Relaxed surfaces of Co4Pd3 (I4/mmm)

Miller indices refer to the conventional cell with roughly a = 2.6 Å, c = 25.1 Å. A slab's termination, or an adsorbate's site, needn't be the most stable one. Unless it was free, the lattice is the bulk crystal's, which may come from another functional.

A (001) slab (4 Co and 3 Pd atoms, net moment 8.8 μB), relaxed in r2SCAN:
7
Lattice="2.6419 0 0 0 2.6419 0 0 0 24.8737" pbc="T T F"
Pd 0 0 7.122
Co 1.321 1.321 8.938
Co 0 0 10.555
Pd 1.321 1.321 12.437
Co 0 0 14.318
Co 1.321 1.321 15.936
Pd 0 0 17.752

A (107) slab (20 Co and 15 Pd atoms, net moment 44.1 μB), relaxed in r2SCAN:
35
Lattice="2.6419 0 0 -1.321 15.7242 0 0 0 23.0405" pbc="T T F"
Pd 1.291 5.026 7.077
Co -0.057 2.709 7.234
Pd -0.024 7.582 7.203
Pd 1.356 14.171 7.206
Co 0.045 11.802 7.343
Co 1.376 0.68 7.451
Co 1.285 9.777 7.49
Pd 1.305 3.493 9.285
Co 0.028 1.181 9.371
Pd -0.018 5.982 9.395
Co 1.303 8.206 9.397
Co -0.016 10.253 9.407
Pd 1.344 12.621 9.415
Co 0.023 14.887 9.393
Co -0.018 8.76 11.423
Co 1.336 15.421 11.433
Pd 1.338 1.96 11.471
Pd 1.321 11.063 11.52
Pd -0.017 4.443 11.57
Co 1.306 6.706 11.607
Co 0.018 13.367 11.617
Pd 1.339 0.421 13.646
Co -0.023 7.24 13.647
Pd 1.297 9.506 13.626
Co 0.016 11.874 13.634
Co 1.339 13.921 13.644
Co 1.293 5.222 13.669
Pd 0.015 2.91 13.756
Co -0.055 5.723 15.589
Co 1.357 12.35 15.551
Co -0.045 10.325 15.697
Co 1.378 3.693 15.806
Pd 1.286 7.956 15.835
Pd 0.024 14.545 15.837
Pd 0.03 1.376 15.963

A (105) slab (20 Co and 15 Pd atoms, net moment 43.8 μB), relaxed in r2SCAN with the first 13 atoms held:
35
Lattice="2.6419 0 0 -1.321 14.3308 0 0 0 25.5555" pbc="T T F"
Pd 0 2.933 10.866
Pd 1.321 0.439 11.059
Co 1.321 12.524 11.382
Co 0 10.52 11.829
Pd 1.321 8.243 12.135
Co 0 5.965 12.441
Co 1.321 3.961 12.888
Pd 0 1.716 13.211
Pd 0 13.552 13.404
Co 1.321 11.307 13.726
Co 0 9.302 14.174
Pd 1.321 7.025 14.48
Co 0 4.748 14.786
Pd 1.362 10.626 7.403
Co 0.032 12.848 7.422
Co 0.046 8.31 7.883
Pd -0.012 4.148 8.439
Co 1.286 6.351 8.362
Pd 1.322 1.641 8.643
Co 1.332 13.741 9.152
Co -0.008 11.689 9.494
Pd 1.329 9.431 9.803
Co -0.014 7.12 10.184
Co 1.317 5.12 10.509
Co 1.333 2.775 15.173
Pd -0.016 0.485 15.553
Pd -0.009 12.359 15.783
Co 1.304 10.134 16.049
Co 0.008 8.082 16.406
Pd 1.329 5.8 16.889
Co 0.042 3.572 16.973
Co 1.263 1.584 17.451
Pd 1.314 13.657 17.961
Co 1.344 8.954 18.127
Pd 0.009 11.135 18.178
